Relaxed structures from a DFT study of these cases:
- Ti in place of one Mo atom in the top plane of the Mo(100) surface
- Ti in place of one Mo atom 1.4 Å below the Mo(100) surface
- Ti in place of one Mo atom 3.0 Å below the Mo(100) surface
- Ti in place of one Mo atom 4.6 Å below the Mo(100) surface

They can include metastable forms, forms that only their symmetry keeps from distorting, and reference structures, such as a clean host or a free molecule. Many lattices were held, and may come from another functional. Learned potentials proposed many of the starting structures, and made any amorphous part.

A slab (55 Mo and 1 Ti atoms), relaxed in rev-vdW-DF2 with the first 16 atoms held:
56
Lattice="8.9059 0 0 0 8.9059 0 0 0 22.9" pbc="T T F"
Mo 2.227 0 5.5
Mo 6.679 0 5.5
Mo 0 2.227 5.5
Mo 4.453 2.227 5.5
Mo 2.227 4.453 5.5
Mo 6.679 4.453 5.5
Mo 0 6.679 5.5
Mo 4.453 6.679 5.5
Mo 0 0 7.074
Mo 4.453 0 7.074
Mo 2.227 2.227 7.074
Mo 6.679 2.227 7.074
Mo 0 4.453 7.074
Mo 4.453 4.453 7.074
Mo 2.227 6.679 7.074
Mo 6.679 6.679 7.074
Mo 6.681 0.001 8.626
Mo 4.45 2.226 8.632
Mo 8.905 2.226 8.624
Mo 2.229 4.454 8.624
Mo 6.681 4.452 8.626
Mo 0 6.679 8.636
Mo 4.453 6.679 8.63
Mo 2.229 8.905 8.624
Mo 2.225 2.226 10.212
Mo 6.676 2.226 10.214
Mo -0.001 4.454 10.21
Mo 4.452 4.455 10.204
Mo 2.228 6.68 10.201
Mo 6.678 6.679 10.199
Mo -0.001 8.904 10.21
Mo 4.452 8.904 10.204
Mo 6.684 0.001 11.776
Mo 4.444 2.227 11.784
Mo 8.902 2.226 11.771
Mo 2.233 4.454 11.768
Mo 6.684 4.451 11.777
Mo 0.001 6.679 11.798
Mo 4.446 6.679 11.797
Mo 2.233 8.905 11.769
Mo 6.648 6.679 13.342
Mo 0.023 0.009 13.369
Mo 4.461 0.002 13.364
Mo 2.199 2.227 13.377
Mo 6.656 2.226 13.382
Mo 0.024 4.443 13.368
Mo 4.46 4.451 13.365
Mo 2.215 6.68 13.37
Mo 4.267 2.228 14.793
Mo 8.708 2.223 14.8
Mo 2.392 4.475 14.772
Mo 6.909 4.475 14.802
Mo 8.663 6.678 14.82
Mo 2.396 8.89 14.773
Mo 6.907 8.876 14.803
Ti 4.351 6.683 14.912

A slab (55 Mo and 1 Ti atoms), relaxed in rev-vdW-DF2 with the first 16 atoms held:
56
Lattice="8.9059 0 0 0 8.9059 0 0 0 22.9" pbc="T T F"
Mo 2.227 0 5.5
Mo 6.679 0 5.5
Mo 0 2.227 5.5
Mo 4.453 2.227 5.5
Mo 2.227 4.453 5.5
Mo 6.679 4.453 5.5
Mo 0 6.679 5.5
Mo 4.453 6.679 5.5
Mo 0 0 7.074
Mo 4.453 0 7.074
Mo 2.227 2.227 7.074
Mo 6.679 2.227 7.074
Mo 0 4.453 7.074
Mo 4.453 4.453 7.074
Mo 2.227 6.679 7.074
Mo 6.679 6.679 7.074
Mo 2.228 0.001 8.621
Mo 6.682 0.002 8.627
Mo 4.45 2.226 8.62
Mo 8.905 2.226 8.627
Mo 2.229 4.452 8.622
Mo 6.682 4.451 8.628
Mo 0 6.679 8.629
Mo 4.45 6.679 8.625
Mo 0 0 10.211
Mo 2.227 2.226 10.211
Mo 6.678 2.226 10.215
Mo 0 4.454 10.212
Mo 4.456 4.454 10.205
Mo 2.225 6.679 10.217
Mo 6.682 6.679 10.211
Mo 4.456 8.904 10.205
Mo 4.452 2.226 11.757
Mo 8.897 2.227 11.78
Mo 2.234 4.462 11.766
Mo 6.69 4.453 11.779
Mo 4.45 6.679 11.772
Mo 8.9 6.68 11.786
Mo 2.233 8.896 11.766
Mo 6.691 8.904 11.779
Ti 2.204 2.226 13.327
Mo 0.034 0.006 13.373
Mo 4.468 0.008 13.354
Mo 6.647 2.227 13.366
Mo 0.034 4.447 13.373
Mo 4.469 4.442 13.355
Mo 2.213 6.679 13.376
Mo 6.652 6.68 13.369
Mo 4.215 2.217 14.798
Mo 8.643 2.225 14.827
Mo 2.468 4.463 14.809
Mo 6.909 4.469 14.812
Mo 4.26 6.674 14.805
Mo 8.666 6.682 14.813
Mo 2.465 8.897 14.81
Mo 6.909 8.902 14.812

A slab (55 Mo and 1 Ti atoms), relaxed in rev-vdW-DF2 with the first 16 atoms held:
56
Lattice="8.9059 0 0 0 8.9059 0 0 0 22.9" pbc="T T F"
Mo 2.227 0 5.5
Mo 6.679 0 5.5
Mo 0 2.227 5.5
Mo 4.453 2.227 5.5
Mo 2.227 4.453 5.5
Mo 6.679 4.453 5.5
Mo 0 6.679 5.5
Mo 4.453 6.679 5.5
Mo 0 0 7.074
Mo 4.453 0 7.074
Mo 2.227 2.227 7.074
Mo 6.679 2.227 7.074
Mo 0 4.453 7.074
Mo 4.453 4.453 7.074
Mo 2.227 6.679 7.074
Mo 6.679 6.679 7.074
Mo 2.227 0 8.624
Mo 6.682 0 8.638
Mo 4.451 2.225 8.627
Mo 8.904 2.226 8.626
Mo 2.227 4.453 8.639
Mo 6.681 4.453 8.644
Mo 4.451 6.68 8.627
Mo 8.904 6.68 8.626
Mo 0.007 0 10.211
Mo 4.447 0 10.211
Mo 2.227 2.221 10.21
Mo 6.678 2.215 10.203
Mo 0.013 4.453 10.201
Mo 4.441 4.453 10.2
Mo 2.227 6.684 10.21
Mo 6.679 6.691 10.203
Mo 2.229 0 11.774
Mo 6.685 0 11.776
Mo 4.455 2.231 11.773
Mo 8.894 2.235 11.77
Mo 2.232 4.453 11.779
Ti 6.689 4.453 11.779
Mo 4.455 6.675 11.773
Mo 8.894 6.671 11.77
Mo 0.021 0 13.372
Mo 4.47 0 13.371
Mo 2.206 2.223 13.369
Mo 6.666 2.221 13.372
Mo 0.024 4.453 13.374
Mo 4.47 4.453 13.364
Mo 2.206 6.683 13.369
Mo 6.666 6.685 13.372
Mo 2.431 0 14.804
Mo 6.877 0 14.804
Mo 4.239 2.228 14.804
Mo 8.718 2.221 14.799
Mo 2.44 4.453 14.806
Mo 6.872 4.453 14.785
Mo 4.239 6.678 14.804
Mo 8.718 6.685 14.799

A slab (55 Mo and 1 Ti atoms), relaxed in rev-vdW-DF2 with the first 16 atoms held:
56
Lattice="8.9059 0 0 0 8.9059 0 0 0 22.9" pbc="T T F"
Mo 2.227 0 5.5
Mo 6.679 0 5.5
Mo 0 2.227 5.5
Mo 4.453 2.227 5.5
Mo 2.227 4.453 5.5
Mo 6.679 4.453 5.5
Mo 0 6.679 5.5
Mo 4.453 6.679 5.5
Mo 0 0 7.074
Mo 4.453 0 7.074
Mo 2.227 2.227 7.074
Mo 6.679 2.227 7.074
Mo 0 4.453 7.074
Mo 4.453 4.453 7.074
Mo 2.227 6.679 7.074
Mo 6.679 6.679 7.074
Mo 2.232 0 8.625
Mo 6.677 0 8.623
Mo 4.451 2.23 8.626
Mo 8.903 2.232 8.623
Mo 2.231 4.453 8.626
Mo 6.678 4.453 8.625
Mo 4.451 6.675 8.626
Mo 8.903 6.674 8.623
Mo 4.454 0 10.208
Ti 8.904 0 10.211
Mo 2.22 2.22 10.208
Mo 6.684 2.221 10.209
Mo 0 4.453 10.209
Mo 4.454 4.453 10.21
Mo 2.22 6.685 10.208
Mo 6.684 6.684 10.209
Mo 2.242 0 11.771
Mo 6.681 0 11.773
Mo 4.448 2.232 11.77
Mo 8.902 2.236 11.773
Mo 2.239 4.453 11.768
Mo 6.679 4.453 11.771
Mo 4.448 6.674 11.77
Mo 8.902 6.67 11.774
Mo 0.024 0 13.354
Mo 4.472 0 13.354
Mo 2.203 2.226 13.367
Mo 6.656 2.226 13.366
Mo 0.023 4.453 13.359
Mo 4.475 4.453 13.37
Mo 2.204 6.68 13.366
Mo 6.655 6.68 13.366
Mo 2.45 0 14.812
Mo 6.919 -0.001 14.811
Mo 4.237 2.22 14.802
Mo 8.679 2.221 14.811
Mo 2.435 4.453 14.798
Mo 6.904 4.453 14.806
Mo 4.237 6.686 14.802
Mo 8.679 6.685 14.811
